Relaxed structures from a DFT study of Sc on Rh's site at the coherent twin boundary on (111) in Rh (Fm-3m)

They can include metastable forms and reference structures, such as a clean host or a free molecule. Learned potentials proposed many of the starting structures, and made any amorphous part.

A guest at one site (Rh191Sc), relaxed in r2SCAN:
192
Lattice="8.0634 -4.6554 0 0 9.3109 0 0 0 35.1183" pbc="T T T"
Rh 5.376 -3.104 2.186
Rh 1.344 -0.775 2.182
Rh 4.032 -0.775 2.182
Rh 6.719 -0.776 2.188
Rh 0.001 1.551 2.182
Rh 2.688 1.552 2.192
Rh 5.374 1.551 2.182
Rh 1.345 3.879 2.182
Rh 4.031 3.879 2.182
Rh 6.72 3.88 2.188
Rh 0 6.207 2.186
Rh 2.688 6.207 2.188
Rh 6.724 -3.875 4.385
Rh 5.369 -1.55 4.385
Rh 8.046 -1.542 4.356
Rh 1.345 0.776 4.385
Rh 4.031 0.776 4.385
Rh 6.715 0.781 4.385
Rh 2.688 3.103 4.385
Rh 5.393 3.114 4.356
Rh 1.342 5.425 4.385
Rh 4.034 5.425 4.385
Rh 2.688 7.739 4.356
Rh 0.006 7.761 4.385
Rh 6.719 -2.325 6.571
Rh 0.009 0.005 6.58
Rh 2.688 -0.012 6.563
Rh 5.366 0.005 6.58
Rh 8.061 -0.001 6.571
Rh 1.334 2.334 6.563
Rh 4.042 2.334 6.563
Rh 6.72 2.33 6.571
Rh 2.688 4.645 6.58
Rh 5.378 4.655 6.571
Rh 1.346 6.981 6.571
Rh 4.03 6.981 6.571
Rh 5.376 -3.104 8.777
Rh 8.041 -3.105 8.777
Rh 4.044 -0.794 8.777
Rh 6.719 -0.775 8.777
Sc 2.688 1.552 8.777
Rh 5.398 1.55 8.777
Rh 1.334 3.899 8.777
Rh 4.042 3.899 8.777
Rh 6.72 3.88 8.777
Rh 0 6.207 8.777
Rh 2.688 6.206 8.777
Rh 1.332 8.517 8.777
Rh 6.719 -2.325 10.984
Rh 0.009 0.005 10.975
Rh 2.688 -0.012 10.992
Rh 5.366 0.005 10.975
Rh 8.061 -0.001 10.984
Rh 1.334 2.334 10.992
Rh 4.042 2.334 10.992
Rh 6.72 2.33 10.984
Rh 2.688 4.645 10.975
Rh 5.378 4.655 10.984
Rh 1.346 6.981 10.984
Rh 4.03 6.981 10.984
Rh 6.724 -3.875 13.17
Rh 5.369 -1.55 13.17
Rh 8.046 -1.542 13.199
Rh 1.345 0.776 13.169
Rh 4.031 0.776 13.169
Rh 6.715 0.781 13.17
Rh 2.688 3.103 13.169
Rh 5.393 3.114 13.199
Rh 1.342 5.425 13.17
Rh 4.034 5.425 13.17
Rh 2.688 7.739 13.199
Rh 0.006 7.761 13.17
Rh 5.376 -3.104 15.369
Rh 1.344 -0.775 15.372
Rh 4.032 -0.775 15.372
Rh 6.719 -0.776 15.367
Rh 0.001 1.551 15.372
Rh 2.688 1.552 15.363
Rh 5.374 1.551 15.372
Rh 1.345 3.879 15.372
Rh 4.031 3.879 15.372
Rh 6.72 3.88 15.367
Rh 0 6.207 15.369
Rh 2.688 6.207 15.367
Rh 4.032 -2.328 17.565
Rh 6.719 -2.327 17.565
Rh 2.688 0.001 17.563
Rh 5.377 -0.001 17.56
Rh 1.344 2.327 17.563
Rh 4.031 2.327 17.563
Rh 6.72 2.328 17.565
Rh -0.001 4.656 17.565
Rh 2.688 4.657 17.56
Rh 5.376 4.656 17.565
Rh 8.062 4.655 17.56
Rh 1.344 6.982 17.565
Rh 6.72 -3.88 19.756
Rh 2.688 -1.552 19.757
Rh 5.376 -1.552 19.756
Rh 1.345 0.777 19.758
Rh 4.03 0.777 19.758
Rh 6.719 0.776 19.756
Rh 0 3.103 19.757
Rh 2.688 3.102 19.758
Rh 5.375 3.103 19.757
Rh 1.344 5.431 19.756
Rh 4.032 5.431 19.756
Rh 0 7.759 19.756
Rh 5.376 -3.104 21.952
Rh 1.344 -0.776 21.952
Rh 4.032 -0.776 21.952
Rh 6.719 -0.776 21.951
Rh 0 1.552 21.952
Rh 2.688 1.552 21.954
Rh 5.376 1.552 21.952
Rh 1.344 3.88 21.952
Rh 4.032 3.88 21.952
Rh 6.72 3.88 21.951
Rh 0 6.207 21.952
Rh 2.688 6.207 21.951
Rh 4.032 -2.328 24.138
Rh 6.72 -2.328 24.138
Rh 0 0 24.138
Rh 2.688 0 24.138
Rh 5.376 0 24.138
Rh 1.344 2.327 24.138
Rh 4.031 2.327 24.138
Rh 6.72 2.328 24.138
Rh 0 4.655 24.138
Rh 2.688 4.656 24.138
Rh 5.376 4.655 24.138
Rh 1.344 6.983 24.138
Rh 6.719 -3.879 26.336
Rh 2.688 -1.552 26.336
Rh 5.375 -1.552 26.336
Rh 1.344 0.776 26.336
Rh 4.031 0.776 26.336
Rh 6.72 0.776 26.336
Rh 0 3.104 26.336
Rh 2.688 3.103 26.336
Rh 5.376 3.104 26.336
Rh 1.344 5.431 26.336
Rh 4.032 5.431 26.336
Rh 0 7.759 26.336
Rh 4.032 -2.328 28.535
Rh 6.72 -2.328 28.535
Rh 0 0 28.535
Rh 2.688 0 28.535
Rh 5.376 0 28.535
Rh 1.344 2.327 28.535
Rh 4.031 2.327 28.535
Rh 6.72 2.328 28.535
Rh 0 4.655 28.535
Rh 2.688 4.656 28.535
Rh 5.376 4.655 28.535
Rh 1.344 6.983 28.535
Rh 5.376 -3.104 30.721
Rh 1.344 -0.776 30.721
Rh 4.032 -0.776 30.721
Rh 6.719 -0.776 30.722
Rh 0 1.552 30.721
Rh 2.688 1.552 30.719
Rh 5.376 1.552 30.721
Rh 1.344 3.88 30.721
Rh 4.032 3.88 30.721
Rh 6.72 3.88 30.722
Rh 0 6.207 30.721
Rh 2.688 6.207 30.722
Rh 6.72 -3.88 32.917
Rh 2.688 -1.552 32.916
Rh 5.376 -1.552 32.917
Rh 1.345 0.777 32.915
Rh 4.03 0.777 32.915
Rh 6.719 0.776 32.917
Rh 0 3.103 32.916
Rh 2.688 3.102 32.915
Rh 5.375 3.103 32.916
Rh 1.344 5.431 32.917
Rh 4.032 5.431 32.917
Rh 0 7.759 32.917
Rh 4.032 -2.328 35.108
Rh 6.719 -2.327 35.108
Rh 2.688 0.001 35.11
Rh 5.377 -0.001 35.113
Rh 1.344 2.327 35.11
Rh 4.031 2.327 35.11
Rh 6.72 2.328 35.108
Rh -0.001 4.656 35.108
Rh 2.688 4.657 35.113
Rh 5.376 4.656 35.108
Rh 8.062 4.655 35.113
Rh 1.344 6.982 35.108

A guest at one site (Rh191Sc), relaxed in r2SCAN:
192
Lattice="8.0634 -4.6554 0 0 9.3109 0 0 0 35.1183" pbc="T T T"
Rh 5.361 -3.095 2.162
Rh 1.343 -0.775 2.186
Rh 4.027 -0.772 2.189
Rh 6.718 -0.782 2.189
Rh 0 1.55 2.186
Rh 2.702 1.56 2.162
Rh 5.382 1.554 2.189
Rh 1.345 3.873 2.189
Rh 4.036 3.884 2.189
Rh 6.721 3.88 2.186
Rh 0 6.19 2.162
Rh 2.682 6.209 2.189
Rh 6.708 -3.873 4.365
Rh 5.372 -1.552 4.384
Rh 2.679 -1.547 4.395
Rh 1.355 0.782 4.365
Rh 4.034 0.779 4.384
Rh 6.721 0.773 4.384
Rh 0 3.093 4.395
Rh 2.692 3.104 4.384
Rh 5.385 3.109 4.395
Rh 1.342 5.428 4.384
Rh 4.03 5.435 4.384
Rh 0 7.746 4.365
Rh 4.032 -2.328 6.578
Rh 6.713 -2.318 6.577
Sc 0 0 6.612
Rh 2.699 0.001 6.577
Rh 5.376 0 6.576
Rh 1.35 2.337 6.577
Rh 4.032 2.328 6.578
Rh 6.714 2.318 6.577
Rh 0 4.656 6.578
Rh 2.688 4.655 6.576
Rh 5.364 4.656 6.577
Rh 1.349 6.973 6.577
Rh 5.383 -3.108 8.775
Rh 1.372 -0.792 8.805
Rh 4.035 -0.775 8.782
Rh 6.717 -0.773 8.782
Rh 2.68 1.547 8.775
Rh 5.375 1.549 8.782
Rh 0 1.584 8.805
Rh 1.346 3.882 8.782
Rh 4.028 3.88 8.782
Rh 6.691 3.863 8.805
Rh 0 6.216 8.775
Rh 2.689 6.204 8.782
Rh 4.03 -2.327 10.984
Rh 6.713 -2.327 10.992
Rh 0 0 10.972
Rh 2.691 0.006 10.992
Rh 5.376 0 10.987
Rh 1.351 2.328 10.992
Rh 4.033 2.328 10.984
Rh 6.723 2.322 10.992
Rh 0 4.654 10.984
Rh 2.688 4.655 10.987
Rh 5.372 4.661 10.992
Rh 1.341 6.977 10.992
Rh 6.721 -3.88 13.171
Rh 2.688 -1.552 13.175
Rh 5.374 -1.551 13.173
Rh 1.343 0.775 13.171
Rh 4.033 0.777 13.173
Rh 6.72 0.774 13.173
Rh 0 3.104 13.175
Rh 2.689 3.104 13.173
Rh 5.376 3.104 13.175
Rh 1.344 5.43 13.173
Rh 4.031 5.432 13.173
Rh 0 7.76 13.171
Rh 5.375 -3.104 15.368
Rh 1.344 -0.776 15.367
Rh 4.032 -0.776 15.368
Rh 6.719 -0.776 15.368
Rh 0 1.551 15.367
Rh 2.688 1.552 15.368
Rh 5.376 1.552 15.368
Rh 1.344 3.88 15.368
Rh 4.032 3.88 15.368
Rh 6.72 3.88 15.367
Rh 0 6.207 15.368
Rh 2.688 6.207 15.368
Rh 4.032 -2.328 17.561
Rh 6.72 -2.328 17.562
Rh 0 0 17.561
Rh 2.687 0 17.562
Rh 5.376 0 17.561
Rh 1.344 2.327 17.562
Rh 4.032 2.328 17.561
Rh 6.72 2.328 17.562
Rh 0 4.656 17.561
Rh 2.688 4.655 17.561
Rh 5.376 4.656 17.562
Rh 1.344 6.983 17.562
Rh 6.72 -3.88 19.756
Rh 2.688 -1.552 19.755
Rh 5.376 -1.552 19.755
Rh 1.344 0.776 19.756
Rh 4.032 0.776 19.755
Rh 6.719 0.776 19.755
Rh 0 3.104 19.755
Rh 2.688 3.104 19.755
Rh 5.376 3.104 19.755
Rh 1.344 5.431 19.755
Rh 4.032 5.431 19.755
Rh 0 7.759 19.756
Rh 4.032 -0.776 21.95
Rh 6.72 -0.776 21.95
Rh 5.376 1.552 21.95
Rh 1.344 3.88 21.95
Rh 4.032 3.879 21.95
Rh 2.688 6.207 21.95
Rh 5.376 -3.104 21.95
Rh 1.344 -0.776 21.951
Rh 0 1.552 21.951
Rh 2.688 1.552 21.95
Rh 6.72 3.88 21.951
Rh 0 6.207 21.95
Rh 4.032 -2.328 24.136
Rh 6.72 -2.328 24.136
Rh 0 0 24.136
Rh 2.688 0 24.136
Rh 5.376 0 24.136
Rh 1.344 2.328 24.136
Rh 4.032 2.328 24.136
Rh 6.719 2.328 24.136
Rh 0 4.655 24.136
Rh 2.688 4.655 24.136
Rh 5.376 4.655 24.136
Rh 1.344 6.983 24.136
Rh 6.72 -3.88 26.335
Rh 2.688 -1.552 26.334
Rh 5.376 -1.552 26.335
Rh 1.343 0.776 26.335
Rh 4.032 0.776 26.335
Rh 6.72 0.776 26.335
Rh 0 3.104 26.334
Rh 2.688 3.104 26.335
Rh 5.375 3.104 26.334
Rh 1.344 5.431 26.335
Rh 4.032 5.431 26.335
Rh 0 7.76 26.335
Rh 4.031 -2.327 28.534
Rh 6.719 -2.327 28.533
Rh 0 0 28.532
Rh 2.688 0 28.533
Rh 5.376 0 28.533
Rh 1.344 2.328 28.533
Rh 4.032 2.328 28.534
Rh 6.719 2.327 28.533
Rh 0 4.655 28.534
Rh 2.688 4.655 28.533
Rh 5.375 4.655 28.533
Rh 1.344 6.983 28.533
Rh 5.376 -3.104 30.719
Rh 1.343 -0.775 30.717
Rh 4.031 -0.776 30.72
Rh 6.72 -0.776 30.72
Rh 0 1.551 30.717
Rh 2.687 1.552 30.719
Rh 5.376 1.552 30.72
Rh 1.344 3.879 30.72
Rh 4.032 3.88 30.72
Rh 6.721 3.88 30.717
Rh 0 6.208 30.719
Rh 2.688 6.208 30.72
Rh 6.72 -3.88 32.914
Rh 2.689 -1.552 32.916
Rh 5.375 -1.551 32.913
Rh 1.344 0.776 32.914
Rh 4.032 0.777 32.913
Rh 6.72 0.775 32.913
Rh 0 3.105 32.916
Rh 2.689 3.104 32.913
Rh 5.375 3.103 32.916
Rh 1.344 5.43 32.913
Rh 4.031 5.432 32.913
Rh 0 7.759 32.914
Rh 4.032 -2.328 35.112
Rh 6.72 -2.328 35.104
Rh 0 0 35.112
Rh 2.687 -0.001 35.104
Rh 5.376 0 35.109
Rh 1.343 2.328 35.104
Rh 4.032 2.328 35.112
Rh 6.719 2.328 35.104
Rh 0 4.655 35.112
Rh 2.688 4.655 35.109
Rh 5.376 4.655 35.104
Rh 1.344 6.984 35.104

A guest at one site (Rh191Sc), relaxed in r2SCAN:
192
Lattice="8.0634 -4.6554 0 0 9.3109 0 0 0 35.1183" pbc="T T T"
Rh 5.374 -3.1 2.188
Rh 8.051 -3.096 2.165
Rh 4.022 -0.771 2.198
Rh 6.715 -0.776 2.188
Rh 2.701 1.559 2.165
Rh 5.378 1.555 2.188
Rh 1.344 3.869 2.198
Rh 4.036 3.88 2.188
Rh 6.729 3.885 2.198
Rh 0.002 6.204 2.188
Rh 2.686 6.204 2.188
Rh 1.344 8.52 2.165
Rh 5.375 -1.552 4.39
Rh 8.056 -1.541 4.39
Sc 1.344 0.776 4.382
Rh 4.045 0.776 4.39
Rh 6.72 0.776 4.389
Rh 2.695 3.115 4.39
Rh 5.376 3.104 4.39
Rh 8.057 3.092 4.39
Rh 1.344 5.431 4.39
Rh 4.032 5.431 4.389
Rh 6.706 5.432 4.39
Rh 2.694 7.747 4.39
Rh 4.035 -2.327 6.582
Rh 6.728 -2.333 6.572
Rh 2.695 -0.004 6.603
Rh 5.377 -0.003 6.582
Rh 1.344 2.336 6.603
Rh 4.023 2.323 6.572
Rh 6.716 2.328 6.582
Rh 0.002 4.658 6.582
Rh 2.685 4.658 6.582
Rh 5.374 4.652 6.582
Rh 8.057 4.651 6.603
Rh 1.344 6.993 6.572
Rh 8.062 -3.103 8.787
Rh 4.044 -0.783 8.812
Rh 6.725 -0.776 8.781
Rh 5.373 1.548 8.781
Rh 2.69 1.553 8.787
Rh 8.061 1.556 8.781
Rh 1.344 3.894 8.812
Rh 4.027 3.879 8.781
Rh 6.707 3.873 8.812
Rh 2.69 6.212 8.781
Rh 5.378 6.203 8.781
Rh 1.344 8.533 8.787
Rh 4.034 -2.329 10.987
Rh 6.719 -2.328 10.986
Rh 0 0 10.985
Rh 2.688 0 10.985
Rh 5.378 -0.001 10.987
Rh 1.344 2.328 10.985
Rh 4.032 2.328 10.986
Rh 6.717 2.327 10.987
Rh 0 4.658 10.987
Rh 2.688 4.658 10.987
Rh 5.373 4.654 10.987
Rh 1.344 6.983 10.986
Rh 6.72 -3.879 13.173
Rh 2.687 -1.552 13.173
Rh 5.375 -1.552 13.173
Rh 1.344 0.776 13.17
Rh 4.032 0.776 13.173
Rh 6.72 0.776 13.17
Rh 0 3.103 13.173
Rh 2.688 3.103 13.173
Rh 5.376 3.104 13.173
Rh 1.344 5.431 13.173
Rh 4.032 5.431 13.17
Rh 0 7.759 13.173
Rh 5.376 -3.103 15.367
Rh 1.344 -0.776 15.367
Rh 4.032 -0.776 15.367
Rh 6.72 -0.776 15.367
Rh 0 1.552 15.367
Rh 2.688 1.552 15.367
Rh 5.375 1.552 15.367
Rh 1.344 3.88 15.367
Rh 4.032 3.879 15.367
Rh 6.719 3.879 15.367
Rh 0 6.208 15.367
Rh 2.687 6.208 15.367
Rh 4.032 -2.328 17.56
Rh 6.72 -2.328 17.561
Rh 0 0 17.56
Rh 2.688 0 17.56
Rh 5.376 0 17.56
Rh 1.344 2.328 17.56
Rh 4.032 2.328 17.561
Rh 6.719 2.328 17.56
Rh 0 4.656 17.56
Rh 2.688 4.656 17.56
Rh 5.376 4.655 17.56
Rh 1.344 6.983 17.561
Rh 6.72 -3.879 19.754
Rh 2.688 -1.552 19.754
Rh 5.376 -1.552 19.754
Rh 1.344 0.776 19.755
Rh 4.032 0.776 19.754
Rh 6.72 0.776 19.754
Rh 0 3.104 19.754
Rh 2.688 3.104 19.754
Rh 5.376 3.104 19.754
Rh 1.344 5.431 19.754
Rh 4.032 5.431 19.754
Rh 0 7.759 19.754
Rh 5.376 -3.104 21.949
Rh 1.344 -0.776 21.949
Rh 4.032 -0.776 21.949
Rh 6.72 -0.776 21.949
Rh 0 1.552 21.949
Rh 2.688 1.552 21.949
Rh 5.376 1.552 21.949
Rh 1.344 3.88 21.949
Rh 4.032 3.879 21.949
Rh 6.719 3.879 21.949
Rh 0 6.207 21.949
Rh 2.688 6.207 21.949
Rh 4.032 -2.328 24.135
Rh 6.719 -2.327 24.134
Rh 0 0 24.134
Rh 2.688 0 24.134
Rh 5.376 0 24.135
Rh 1.344 2.327 24.134
Rh 4.032 2.328 24.134
Rh 6.719 2.328 24.135
Rh 0 4.656 24.135
Rh 2.688 4.656 24.135
Rh 5.375 4.655 24.135
Rh 1.344 6.983 24.134
Rh 6.719 -3.879 26.333
Rh 2.688 -1.552 26.333
Rh 5.375 -1.552 26.335
Rh 1.344 0.776 26.331
Rh 4.032 0.776 26.333
Rh 6.72 0.776 26.333
Rh 0 3.104 26.333
Rh 2.688 3.104 26.333
Rh 5.376 3.104 26.335
Rh 1.344 5.431 26.335
Rh 4.032 5.431 26.333
Rh 0 7.759 26.333
Rh 4.032 -2.327 28.532
Rh 6.72 -2.328 28.531
Rh 0.001 0.001 28.53
Rh 2.687 0.001 28.53
Rh 5.375 0 28.532
Rh 1.344 2.327 28.53
Rh 4.032 2.328 28.531
Rh 6.72 2.328 28.532
Rh 0 4.655 28.532
Rh 2.688 4.655 28.532
Rh 5.376 4.655 28.532
Rh 1.344 6.983 28.531
Rh 5.375 -3.103 30.716
Rh 1.344 -0.776 30.717
Rh 4.033 -0.776 30.72
Rh 6.719 -0.776 30.716
Rh 0 1.552 30.717
Rh 2.688 1.552 30.717
Rh 5.376 1.552 30.716
Rh 1.344 3.881 30.72
Rh 4.033 3.88 30.716
Rh 6.719 3.879 30.72
Rh 0 6.206 30.716
Rh 2.688 6.206 30.716
Rh 6.72 -3.88 32.908
Rh 2.688 -1.551 32.908
Rh 5.375 -1.551 32.915
Rh 1.344 0.776 32.916
Rh 4.031 0.775 32.908
Rh 6.72 0.776 32.914
Rh 0.001 3.104 32.908
Rh 2.687 3.104 32.908
Rh 5.376 3.104 32.915
Rh 1.344 5.431 32.915
Rh 4.032 5.431 32.914
Rh 0 7.76 32.908
Rh 6.704 -2.319 35.083
Rh 0.001 0 35.107
Rh 2.687 0 35.107
Rh 5.371 0.005 35.112
Rh 8.062 -0.006 35.112
Rh 1.344 2.327 35.107
Rh 4.047 2.337 35.083
Rh 6.726 2.329 35.112
Rh 2.69 4.649 35.112
Rh 5.38 4.66 35.112
Rh 1.344 6.965 35.083
Rh 4.026 6.985 35.112

A guest at one site (Rh191Sc), relaxed in r2SCAN:
192
Lattice="8.0634 -4.6554 0 0 9.3109 0 0 0 35.1183" pbc="T T T"
Rh 0.009 0.005 0.003
Rh 5.366 0.005 0.003
Rh 2.688 4.645 0.003
Rh 5.376 -3.104 2.193
Rh 8.05 -3.104 2.193
Rh 4.039 -0.787 2.193
Rh 6.72 -0.776 2.193
Sc 2.688 1.552 2.191
Rh 5.389 1.551 2.193
Rh 1.338 3.891 2.193
Rh 4.038 3.891 2.193
Rh 6.719 3.879 2.193
Rh 0 6.207 2.193
Rh 2.688 6.207 2.193
Rh 1.337 8.524 2.193
Rh 5.379 -1.552 4.395
Rh 2.688 -1.541 4.384
Rh 1.331 0.769 4.417
Rh 4.044 0.769 4.417
Rh 6.721 0.773 4.395
Rh 0.009 3.098 4.384
Rh 2.688 3.118 4.417
Rh 5.366 3.098 4.384
Rh 8.06 3.104 4.395
Rh 1.346 5.434 4.395
Rh 4.03 5.434 4.395
Rh 6.718 5.428 4.395
Rh 4.033 -2.321 6.581
Rh 6.724 -2.332 6.581
Rh 2.688 0.001 6.586
Rh 5.392 -0.009 6.609
Rh 1.345 2.327 6.586
Rh 4.03 2.327 6.586
Rh 6.715 2.323 6.581
Rh 8.047 4.646 6.609
Rh 0.006 4.654 6.581
Rh 2.688 4.674 6.609
Rh 5.369 4.654 6.581
Rh 1.342 6.99 6.581
Rh 5.376 -3.104 8.784
Rh 1.344 -0.776 8.789
Rh 4.031 -0.776 8.789
Rh 6.718 -0.775 8.782
Rh 0 1.552 8.789
Rh 2.688 1.552 8.782
Rh 5.376 1.552 8.789
Rh 1.343 3.88 8.789
Rh 4.032 3.88 8.789
Rh 6.721 3.881 8.782
Rh 0 6.207 8.784
Rh 2.688 6.205 8.782
Rh 6.719 -2.326 10.983
Rh 0 0 10.986
Rh 2.688 0.001 10.985
Rh 5.375 0 10.986
Rh 8.062 0 10.983
Rh 1.344 2.327 10.985
Rh 4.031 2.327 10.985
Rh 6.72 2.329 10.983
Rh 2.688 4.655 10.986
Rh 5.377 4.655 10.983
Rh 1.345 6.982 10.983
Rh 4.031 6.982 10.983
Rh 6.719 -3.88 13.171
Rh 2.688 -1.552 13.169
Rh 5.376 -1.552 13.171
Rh 1.344 0.776 13.171
Rh 4.032 0.776 13.171
Rh 6.72 0.776 13.171
Rh 0 3.104 13.169
Rh 2.688 3.104 13.171
Rh 5.376 3.104 13.169
Rh 1.344 5.432 13.171
Rh 4.032 5.432 13.171
Rh 0 7.759 13.171
Rh 5.376 -3.104 15.366
Rh 1.344 -0.776 15.365
Rh 4.032 -0.776 15.365
Rh 6.719 -0.776 15.364
Rh 0 1.552 15.365
Rh 2.688 1.552 15.365
Rh 5.376 1.552 15.365
Rh 1.344 3.879 15.365
Rh 4.032 3.879 15.365
Rh 6.72 3.88 15.364
Rh 0 6.207 15.366
Rh 2.688 6.207 15.364
Rh 4.031 -2.328 17.559
Rh 6.72 -2.328 17.559
Rh 0 0 17.559
Rh 2.688 0 17.559
Rh 5.376 0 17.559
Rh 1.344 2.328 17.559
Rh 4.032 2.328 17.559
Rh 6.719 2.328 17.559
Rh 0 4.655 17.559
Rh 2.688 4.656 17.559
Rh 5.376 4.655 17.559
Rh 1.344 6.983 17.559
Rh 6.72 -3.88 19.752
Rh 2.688 -1.552 19.753
Rh 5.376 -1.552 19.752
Rh 1.344 0.776 19.752
Rh 4.032 0.776 19.752
Rh 6.719 0.776 19.752
Rh 0 3.104 19.753
Rh 2.688 3.104 19.752
Rh 5.376 3.104 19.753
Rh 1.344 5.431 19.752
Rh 4.031 5.431 19.752
Rh 0 7.759 19.752
Rh 5.376 -3.104 21.947
Rh 1.344 -0.776 21.947
Rh 4.032 -0.776 21.947
Rh 6.719 -0.776 21.947
Rh 0 1.552 21.947
Rh 2.688 1.552 21.946
Rh 5.376 1.552 21.947
Rh 1.344 3.879 21.947
Rh 4.032 3.879 21.947
Rh 6.72 3.88 21.947
Rh 0 6.207 21.947
Rh 2.688 6.207 21.947
Rh 4.032 -2.328 24.133
Rh 6.72 -2.328 24.133
Rh 0 0 24.133
Rh 2.688 0 24.132
Rh 5.376 0 24.133
Rh 1.344 2.328 24.132
Rh 4.032 2.328 24.132
Rh 6.72 2.328 24.133
Rh 0 4.655 24.133
Rh 2.688 4.656 24.133
Rh 5.376 4.655 24.133
Rh 1.344 6.983 24.133
Rh 6.72 -3.879 26.332
Rh 2.688 -1.551 26.332
Rh 5.375 -1.552 26.332
Rh 1.345 0.776 26.329
Rh 4.031 0.776 26.329
Rh 6.719 0.776 26.332
Rh 0.001 3.103 26.332
Rh 2.688 3.103 26.329
Rh 5.375 3.103 26.332
Rh 1.344 5.431 26.332
Rh 4.032 5.431 26.332
Rh 0 7.759 26.332
Rh 6.719 -2.327 28.529
Rh 2.688 0.001 28.529
Rh 5.377 -0.001 28.532
Rh 8.063 0 28.529
Rh 1.344 2.327 28.529
Rh 4.031 2.327 28.529
Rh 6.72 2.328 28.529
Rh 2.688 4.657 28.532
Rh 5.376 4.656 28.529
Rh 8.062 4.654 28.532
Rh 1.344 6.982 28.529
Rh 4.032 6.982 28.529
Rh 5.376 -3.104 30.717
Rh 1.343 -0.775 30.712
Rh 4.032 -0.775 30.712
Rh 6.72 -0.776 30.719
Rh 0 1.551 30.712
Rh 2.688 1.552 30.719
Rh 5.375 1.551 30.712
Rh 1.345 3.88 30.712
Rh 4.031 3.88 30.712
Rh 6.72 3.88 30.719
Rh 0 6.207 30.717
Rh 2.688 6.207 30.719
Rh 6.724 -3.875 32.916
Rh 5.369 -1.55 32.916
Rh 8.048 -1.543 32.888
Rh 1.345 0.776 32.912
Rh 4.031 0.776 32.912
Rh 6.715 0.78 32.916
Rh 2.688 3.103 32.912
Rh 5.391 3.112 32.888
Rh 1.342 5.425 32.916
Rh 4.033 5.425 32.916
Rh 2.688 7.741 32.888
Rh 0.006 7.761 32.916
Rh 6.718 -2.324 35.111
Rh 2.688 -0.014 35.088
Rh 8.06 0 35.111
Rh 1.331 2.335 35.088
Rh 4.044 2.335 35.088
Rh 6.721 2.331 35.111
Rh 5.379 4.655 35.111
Rh 1.346 6.98 35.111
Rh 4.03 6.98 35.111
